Relaxed structures: amorphous Si oxynitride with 11% N

A learned potential made each cell by melting and quenching, and set its density. DFT then relaxed only the atoms.

A cell of the glass (N6O47Si28), relaxed in r2SCAN:
81
Lattice="10.5058 0 0 0 10.5058 0 0 0 10.5058" pbc="T T T"
O 3.4 6.026 0.094
Si 7.478 0.773 0.302
O 6.76 2.227 0.307
O 0.359 2.984 0.398
N 6.117 5.015 0.379
O 8.852 7.939 0.429
O 1.174 7.466 0.464
O 6.105 7.671 0.456
N 4.35 3.44 1.024
Si 6.124 3.463 1.135
Si 6.323 6.357 1.387
O 8.03 0.535 1.837
Si 0.429 3.095 2.011
Si 8.857 7.505 1.999
Si 1.242 8.086 1.962
O 1.362 9.714 2.129
N 7.889 6.097 2.186
O 1.872 3.798 2.302
Si 3.327 3.045 2.354
O 5.079 6.462 2.435
O 3.016 1.427 2.474
O 6.983 3.587 2.522
O 9.668 3.967 2.521
O 2.561 7.447 2.566
O 10.367 7.489 2.59
O 0.465 1.624 2.717
O 8.058 8.626 2.813
Si 1.695 0.575 2.972
Si 8.22 4.568 2.969
Si 7.945 10.175 3.228
Si 3.924 7.152 3.334
O 4.07 3.563 3.716
O 4.458 8.57 3.856
O 6.512 10.226 3.979
O 9.103 0.034 4.323
O 1.909 0.167 4.544
O 3.466 6.076 4.46
O 8.271 4.615 4.621
Si 4.334 4.759 4.776
O 5.857 5.336 4.764
Si 5.365 9.47 4.838
O 4.462 0.215 5.332
Si 7.163 5.196 5.693
Si 2.918 0.191 5.82
N 10.21 8.402 5.77
Si 9.328 9.832 5.8
Si 9.58 6.971 6.086
O 5.707 8.407 6.072
N 7.882 6.7 6.217
O 4.067 4.224 6.272
O 7.833 9.504 6.344
O 10.455 5.712 6.604
O 2.616 1.502 6.729
O 2.899 9.41 6.841
Si 7.12 8.166 6.865
O 9.767 0.398 6.973
O 6.615 4.269 6.96
Si 5.091 3.891 7.485
O 4.8 2.353 7.939
Si 3.293 1.766 8.19
Si 0.126 5.435 8.213
Si 3.457 9.337 8.372
O 10.479 3.849 8.503
Si 9.756 0.225 8.598
N 7.401 8.129 8.603
O 4.954 8.815 8.694
O 4.605 4.73 8.772
O 1.546 5.876 8.816
O 9.528 6.44 8.87
O 9.942 9.136 8.908
O 3.384 0.344 8.966
O 0.475 1.179 9.031
O 2.386 2.822 9.051
O 2.591 8.233 9.115
Si 8.967 7.896 9.327
Si 0.785 2.722 9.375
O 8.554 0.753 9.583
Si 6.204 8.691 9.705
Si 2.215 6.888 9.882
Si 4.465 4.814 10.387
O 6.42 10.127 10.422

A cell of the glass (N6O47Si28), relaxed in r2SCAN:
81
Lattice="10.5058 0 0 0 10.5058 0 0 0 10.5058" pbc="T T T"
O 8.308 2.971 0.026
Si 8.554 4.56 0.047
O 7.758 8.417 0.217
O 8.02 0.461 0.303
Si 8.955 9.579 0.27
Si 3.364 4.334 0.375
O 7.094 5.144 0.353
Si 6.169 8.482 0.408
Si 5.567 5.514 0.481
O 3.429 0.455 0.615
Si 7.237 1.821 0.581
O 5.529 7.048 0.828
N 2.033 4.902 1.045
Si 0.912 6.048 1.029
O 9.66 5.106 1.249
O 4.848 4.374 1.565
N 9.868 9.439 1.608
O 5.614 9.339 1.687
Si 3.029 0.839 2.151
N 6.799 2.354 2.206
O 0.803 7.125 2.199
O 1.468 1.165 2.412
O 3.959 2.145 2.488
Si 5.259 3.063 2.596
Si 10.093 8.204 2.626
O 8.839 7.072 2.821
Si 9.198 5.522 2.864
O 9.492 2.316 2.989
Si 4.751 9.091 3.063
O 3.52 10.139 3.087
O 8 4.507 3.188
O 4.071 7.613 3.201
Si 8.012 2.862 3.355
Si 0.447 1.761 3.536
O 10.438 5.172 3.8
O 2.623 5.446 3.861
O 1.301 3.02 4.124
O 5.312 3.69 4.076
O 10.46 8.628 4.171
Si 1.324 4.615 4.38
Si 3.422 6.753 4.414
O 5.673 9.376 4.358
O 0.021 0.701 4.674
O 8.186 9.784 4.739
O 7.479 2.6 4.886
Si 9.791 9.804 5.046
O 7.047 7.336 5.305
Si 6.918 8.983 5.321
Si 6.143 3.375 5.448
O 4.637 6.23 5.353
O 2.469 7.651 5.387
O 1.292 4.865 5.961
Si 6.062 6.311 6.108
O 6.576 4.769 6.167
O 2.911 0.948 6.31
O 5.211 2.472 6.425
O 9.847 9.601 6.642
O 6.65 9.369 6.895
Si 2.701 7.88 6.995
Si 3.765 2.124 7.113
N 4.056 8.906 7.235
Si 2.098 4.889 7.339
O 3.068 3.581 7.389
Si 3.046 10.284 7.525
O 2.778 6.36 7.599
O 5.886 6.951 7.605
N 1.703 9.143 7.745
O 10.254 7.286 7.811
Si 5.591 8.556 7.849
Si 10.49 8.936 7.964
N 3.834 1.027 8.48
O 0.933 4.837 8.452
Si 10.435 6.053 8.836
O 9.071 5.239 9.2
O 9.753 9.497 9.297
O 5.608 8.923 9.438
O 4.395 5.202 9.914
Si 4.164 1.462 10.077
O 0.497 6.771 10.165
O 3.369 2.856 10.314
O 5.761 1.766 10.354

A cell of the glass (N6O47Si28), relaxed in r2SCAN:
81
Lattice="10.5058 0 0 0 10.5058 0 0 0 10.5058" pbc="T T T"
Si 4.482 7.015 0.051
N 3.747 5.408 0.16
O 9.62 7.298 0.434
O 3.379 8.141 0.446
O 2.875 0.23 0.633
O 3.458 2.765 0.553
Si 10.09 4.118 0.606
O 5.869 7.458 0.722
Si 6.428 9.037 1.051
Si 3.998 4.11 1.223
O 0.349 5.305 1.404
Si 3.554 9.485 1.377
O 5.606 3.978 1.555
O 9.871 2.977 1.743
O 5.094 9.751 1.689
Si 10.328 6.768 1.851
O 7.375 8.703 2.306
O 1.061 7.487 2.57
O 3.282 4.329 2.677
O 2.845 9.258 2.804
O 9.132 6.793 2.931
Si 6.2 3.776 3.045
O 7.812 3.755 3.113
Si 9.245 2.992 3.269
Si 8.189 8.024 3.446
Si 2.309 7.932 3.519
O 5.734 2.329 3.644
O 3.418 6.75 3.638
O 9.188 1.443 3.775
Si 3.836 5.213 3.926
O 5.465 4.948 3.951
O 9.147 9.191 4.032
O 10.139 3.877 4.348
O 7.2 7.32 4.522
Si 9.46 0.123 4.693
O 1.976 8.367 5.041
O 0.517 0.048 5.094
Si 5.863 1.987 5.209
O 3.175 4.737 5.337
O 5.985 0.416 5.66
Si 9.947 4.782 5.687
O 8.363 5.157 5.737
O 0.139 6.292 5.843
O 7.301 2.374 5.918
Si 7.547 6.553 5.881
O 4.752 2.768 6.028
Si 1.321 9.476 5.996
O 8.66 0.143 6.098
Si 3.468 3.586 6.447
O 2.274 2.508 6.516
Si 7.31 0.848 6.589
O 8.515 7.601 6.693
O 6.271 6.264 6.799
O 2.278 10.382 6.927
Si 10.05 7.312 6.966
N 0.118 4.147 7.13
O 0.413 8.631 7.074
Si 1.895 1.32 7.546
O 0.287 1.476 7.868
O 3.754 4.215 7.922
O 7.043 0.756 8.13
Si 10.166 2.909 8.241
O 8.582 2.969 8.39
Si 6.229 6.13 8.41
Si 0.652 5.079 8.468
O 10.017 6.405 8.498
O 2.003 5.923 8.566
O 6.46 4.555 8.838
N 4.7 6.725 8.842
O 2.625 1.572 8.926
Si 3.534 5.447 8.938
O 7.506 6.906 9.109
Si 7.599 3.626 9.531
N 0.404 3.797 9.601
Si 6.622 0.781 9.718
O 4.997 1.012 9.718
Si 8.805 6.39 9.875
Si 3.543 1.387 10.225
O 7.116 2.299 10.29
N 8.599 4.774 10.442
N 7.16 9.929 10.424

A cell of the glass (N6O47Si28), relaxed in r2SCAN:
81
Lattice="10.5058 0 0 0 10.5058 0 0 0 10.5058" pbc="T T T"
Si 8.822 2.881 0.241
O 8.804 1.253 0.314
N 4.696 1.58 0.562
Si 4.166 3.276 0.689
O 0.334 10.093 0.761
N 2.535 2.638 0.956
O 5.928 6.022 1.028
Si 1.881 6.215 0.952
Si 0.953 3.247 1.074
O 1.325 7.699 1.333
Si 9.806 0.641 1.422
O 1.146 4.857 1.457
O 2.793 10.136 1.451
Si 3.293 1.172 1.589
O 3.369 6.248 1.554
Si 1.409 9.276 1.659
O 8.538 3.545 1.751
N 0.105 2.034 2.133
O 4.624 4.046 2.106
Si 4.773 5.688 2.112
O 8.877 10.305 2.442
Si 9.489 3.034 3.01
O 6.742 8.729 3.016
O 3.505 1.396 3.225
O 1.001 9.411 3.211
O 5.12 6.535 3.436
Si 8.131 9.418 3.543
O 0.001 4.109 3.696
Si 5.803 7.878 4.044
O 8.592 2.338 4.149
N 9.18 8.176 4.167
Si 0.311 8.658 4.459
Si 3.263 2.011 4.691
O 1.76 2.574 4.828
O 4.733 8.867 4.766
O 7.785 10.408 4.772
O 8.574 5.428 4.907
O 1.22 7.4 4.868
Si 0.999 4.01 4.969
O 2.201 5.096 5.123
Si 8.381 7.038 5.195
O 6.808 7.378 5.205
Si 8.161 1.357 5.369
O 0.365 9.759 5.619
N 4.221 2.08 5.932
Si 2.101 6.523 5.899
O 6.895 1.869 6.156
O 3.566 7.116 6.201
O 0.06 4.293 6.255
Si 4.196 8.613 6.284
O 9.402 1.248 6.415
Si 9.186 5.135 6.418
O 3.062 9.683 6.723
N 8.985 6.838 6.797
Si 5.516 2.177 6.943
Si 10.229 10.468 6.913
O 1.344 6.467 7.324
O 8.38 4.196 7.413
O 5.394 8.704 7.354
O 5.834 3.632 7.621
O 9.256 9.419 7.652
O 0.976 0.382 7.846
Si 8.903 7.91 8.135
Si 2.307 10.015 8.139
O 5.465 1.259 8.296
Si 7.154 4.067 8.424
Si 1.161 7.158 8.772
O 1.902 8.594 8.808
O 7.46 8.074 8.87
Si 5.872 8.414 8.875
O 6.8 5.477 9.098
O 10.087 7.367 9.123
O 3.24 0.3 9.172
O 4.951 7.157 9.4
Si 4.791 0.613 9.603
O 7.667 3.182 9.679
O 1.845 6.168 9.843
O 5.553 9.69 9.831
O 4.516 4.403 10.049
Si 5.503 5.756 9.994
O 10.361 3.325 10.339

A cell of the glass (N6O47Si28), relaxed in r2SCAN:
81
Lattice="10.5058 0 0 0 10.5058 0 0 0 10.5058" pbc="T T T"
O 4.001 7.092 0.096
O 1.769 3.496 0.346
Si 7.002 5.499 0.319
O 6.397 2.431 0.406
Si 8.804 0.177 0.586
Si 3.061 2.523 0.672
O 0.094 5.531 0.785
O 5.483 9.155 0.858
O 2.487 1.011 1.066
O 8.647 1.68 1.192
O 6.33 6.704 1.178
Si 4.993 7.642 1.235
N 8.002 4.513 1.376
Si 7.511 2.788 1.532
N 0.786 9.178 1.686
O 8.714 9.475 1.713
O 4.087 2.986 1.868
Si 9.499 5.312 1.937
Si 1.445 0.284 2.156
O 0.35 1.468 2.408
O 9.412 6.921 2.414
Si 9.82 8.543 2.49
O 4.197 7.609 2.663
O 10.191 4.214 2.922
N 6.775 2.384 3.055
Si 5.063 2.751 3.173
Si 0.12 2.719 3.439
O 2.184 0.144 3.633
O 4.316 1.56 3.979
O 4.976 4.135 3.988
O 9.809 8.904 4.084
N 1.646 2.814 4.211
O 9.312 2.293 4.3
Si 4.287 7.835 4.279
Si 2.755 1.448 4.428
O 5.17 9.186 4.398
Si 7.755 1.861 4.464
N 7.729 0.17 4.754
O 4.908 6.505 4.939
Si 4.691 4.963 5.334
O 2.981 8.042 5.259
Si 8.756 9.326 5.253
Si 6.413 9.688 5.285
O 7.411 8.386 5.436
O 7.165 2.619 5.776
Si 2.127 3.312 5.796
O 3.192 4.541 5.851
O 2.828 1.817 6.047
O 5.761 4.681 6.499
O 5.836 10.378 6.625
O 9.431 9.247 6.731
O 0.909 3.652 6.783
Si 2.736 8.257 6.861
Si 6.843 3.598 7.001
O 1.157 8.211 7.109
O 3.476 9.634 7.331
O 8.226 4.382 7.455
O 9.512 6.667 7.555
Si 10.159 8.156 7.69
O 9.679 1.751 7.811
Si 10.297 3.133 7.833
Si 4.967 9.914 7.891
O 3.348 7.207 7.959
O 6.182 2.846 8.27
Si 8.975 5.444 8.474
O 5.813 8.72 8.702
N 10.243 4.364 9.014
O 5.08 0.374 9.226
O 10.143 8.371 9.318
Si 2.835 7.217 9.511
O 1.944 5.879 9.609
O 8.017 6.023 9.645
Si 5.551 3.134 9.73
O 3.985 2.716 9.847
O 2.059 8.644 9.864
Si 6.061 9.761 9.974
O 5.792 4.713 10.082
O 7.558 10.325 10.118
Si 0.952 4.753 10.188
O 10.276 0.109 10.351
Si 0.6 9.177 10.391

A cell of the glass (N6O47Si28), relaxed in r2SCAN:
81
Lattice="10.5058 0 0 0 10.5058 0 0 0 10.5058" pbc="T T T"
N 8.062 8.005 0.151
O 5.339 8.711 0.269
Si 6.943 9.155 0.293
Si 3.658 5.163 0.415
Si 9.115 5.139 0.453
N 5.738 1.644 0.558
O 2.803 8.411 0.692
O 2.138 5.674 0.764
O 4.584 6.352 0.942
Si 4.057 2.16 0.964
O 3.989 3.774 1.189
Si 4.286 7.926 1.184
O 10.337 4.888 1.525
O 7.833 5.285 1.455
Si 6.939 1.087 1.735
O 8.615 1.196 1.664
O 6.811 9.99 1.733
Si 1.055 5.855 1.971
O 3.145 1.545 2.263
O 0.507 7.262 2.571
O 9.393 9.127 2.564
Si 9.477 0.227 2.693
O 0.59 0.578 2.711
O 4.309 8.014 2.834
O 6.411 1.885 3.025
Si 7.613 5.562 3.027
Si 1.801 1.523 3.226
O 1.818 5.366 3.347
O 6.185 6.252 3.257
O 1.087 2.975 3.359
Si 9.754 7.845 3.477
O 8.728 6.587 3.577
O 7.572 4.149 3.893
Si 5.001 7.061 3.955
O 8.705 0.418 4.09
Si 6.596 2.888 4.255
Si 1.309 4.235 4.309
O 5.104 3.454 4.551
O 4.04 5.909 4.668
O 2.144 1.269 4.855
O 9.865 8.303 5.067
O 5.519 7.916 5.212
O 0.121 4.584 5.346
O 2.637 3.754 5.362
Si 4.206 4.481 5.364
Si 8.437 1.068 5.518
O 7.052 1.953 5.512
O 9.536 2.251 5.49
Si 2.161 2.205 6.187
Si 10.029 3.455 6.396
Si 9.852 9.008 6.579
O 3.688 8.897 6.739
O 0.972 9.27 6.713
N 8.697 10.376 6.693
Si 5.174 8.202 6.771
O 4.616 4.466 6.897
O 0.894 2.791 7
O 3.089 1.661 7.332
O 6.387 9.08 7.317
O 8.906 3.939 7.43
Si 2.308 8.961 7.581
O 5.07 6.875 7.698
Si 7.8 9.563 7.988
N 9.106 8.376 8.053
Si 5.118 5.343 8.18
O 6.65 4.922 8.522
O 4.933 0.748 8.621
O 7.047 2.36 8.63
O 2.107 7.679 8.591
Si 7.811 3.782 8.658
Si 3.348 0.94 8.802
N 2.397 10.058 8.923
O 4.042 4.993 9.344
Si 6.25 1.181 9.439
N 7.269 10.32 9.478
Si 9.394 7.824 9.725
O 9.715 6.204 9.889
Si 1.867 8.687 9.906
O 8.658 3.883 10.027
O 3.165 1.855 10.135
O 0.298 8.59 10.241
